Relaxed structures from a DFT study of one Re atom on free-standing monolayer h-BN with a divacancy

They can include metastable forms and reference structures, such as a clean host or a free molecule. Learned potentials proposed many of the starting structures, and made any amorphous part.

A slab (B35N35Re, net moment 3 μB), relaxed in r2SCAN+rVV10:
71
Lattice="14.9964 0 0 -7.4982 12.9873 0 0 0 14" pbc="T T F"
B 4.39 4.694 6.45
N 1.874 6.148 6.416
N 4.377 6.13 6.417
B 5.628 6.837 6.45
B 0.618 6.865 6.432
B 3.124 6.853 6.409
N 0.609 8.306 6.428
N 3.11 8.288 6.416
B 1.861 9.018 6.432
B 9.386 0.348 6.546
B 6.868 0.359 6.515
N 4.386 1.813 6.542
N 6.887 1.8 6.512
B 5.641 2.525 6.504
B 8.145 2.514 6.524
N 0.645 4.013 6.524
N 3.141 3.989 6.481
N 5.638 3.966 6.472
N 8.141 3.957 6.509
B -0.619 4.706 6.519
B 1.892 4.716 6.467
B 6.89 4.679 6.479
B 9.393 4.675 6.524
B 11.889 4.683 6.546
N -3.124 6.133 6.511
N -0.631 6.147 6.466
N 6.882 6.12 6.472
N 9.382 6.121 6.512
B 8.131 6.839 6.504
B -1.883 6.866 6.484
B 10.621 6.858 6.515
N -4.393 8.309 6.526
N -1.895 8.311 6.48
N 5.614 8.271 6.481
N 8.12 8.281 6.542
B -3.147 9.035 6.518
B -0.643 9.028 6.461
B 4.359 8.99 6.467
N 4.345 10.421 6.524
N -3.16 10.482 6.546
N -0.648 10.471 6.48
N 1.858 10.459 6.466
B -1.9 11.193 6.517
B 0.61 11.184 6.484
B 3.112 11.169 6.519
N -1.895 12.635 6.526
N 0.624 12.625 6.511
B 4.348 0.372 6.562
N 9.397 1.791 6.559
B 10.657 2.504 6.595
B 3.155 2.554 6.562
N -1.854 3.963 6.574
N 10.644 3.952 6.559
B 6.863 8.976 6.562
B 9.349 9.034 6.562
N -5.674 10.492 6.634
B -4.416 11.206 6.613
N 3.139 12.61 6.575
N -4.426 12.653 6.634
B 11.909 0.329 6.689
N 11.913 1.779 6.678
N 1.91 1.853 6.68
B 13.166 2.508 6.688
B 0.665 2.592 6.661
N 6.847 10.405 6.68
B 5.585 11.114 6.662
B 1.831 0.413 6.791
N -0.544 1.859 6.807
B 8.055 11.194 6.791
N 5.615 12.527 6.809
Re 14.824 0.1 7.591

A slab (B35N35Re, net moment 3 μB), relaxed in r2SCAN+rVV10:
71
Lattice="14.9964 0 0 -7.4982 12.9873 0 0 0 14" pbc="T T F"
Re 14.823 0.099 6.391
B 1.831 0.416 7.195
N -0.544 1.86 7.175
B 8.053 11.193 7.194
N 5.615 12.528 7.175
B 11.908 0.33 7.294
N 11.912 1.78 7.301
N 1.909 1.855 7.32
B 13.166 2.509 7.294
B 0.664 2.592 7.335
N 6.846 10.406 7.317
N -5.675 10.492 7.346
B 5.585 11.115 7.332
N -4.426 12.655 7.347
B 9.385 0.349 7.438
B 4.347 0.373 7.425
N 9.396 1.792 7.425
B 10.656 2.505 7.387
B 3.154 2.555 7.445
N -1.855 3.963 7.412
N 10.643 3.953 7.425
B 11.888 4.684 7.438
B 6.862 8.977 7.441
B 9.349 9.035 7.423
N -3.161 10.482 7.43
B -4.416 11.207 7.365
N 3.138 12.611 7.411
B 6.868 0.36 7.471
N 4.385 1.814 7.458
N 6.886 1.801 7.481
B 5.64 2.525 7.498
B 8.144 2.515 7.468
N 0.643 4.013 7.48
N 3.14 3.989 7.535
N 5.638 3.966 7.541
N 8.141 3.958 7.488
B -0.62 4.707 7.476
B 1.89 4.716 7.546
B 6.89 4.68 7.528
B 9.392 4.676 7.467
N -3.125 6.134 7.473
N -0.632 6.148 7.53
N 6.882 6.121 7.539
N 9.381 6.122 7.48
B 8.13 6.839 7.496
B -1.884 6.867 7.504
B 10.62 6.859 7.47
N -4.393 8.31 7.455
N -1.895 8.312 7.504
N 5.613 8.272 7.532
N 8.119 8.282 7.455
B -3.147 9.035 7.462
B -0.644 9.029 7.528
B 4.359 8.991 7.543
N 4.344 10.423 7.477
N -0.648 10.472 7.504
N 1.857 10.46 7.529
B -1.901 11.194 7.462
B 0.609 11.184 7.504
B 3.111 11.17 7.475
N -1.896 12.636 7.456
N 0.623 12.625 7.473
B 4.389 4.694 7.569
N 1.873 6.149 7.599
N 4.377 6.131 7.605
B 5.627 6.838 7.567
B 0.617 6.866 7.573
B 3.124 6.854 7.609
N 0.608 8.307 7.572
N 3.109 8.29 7.598
B 1.86 9.019 7.572
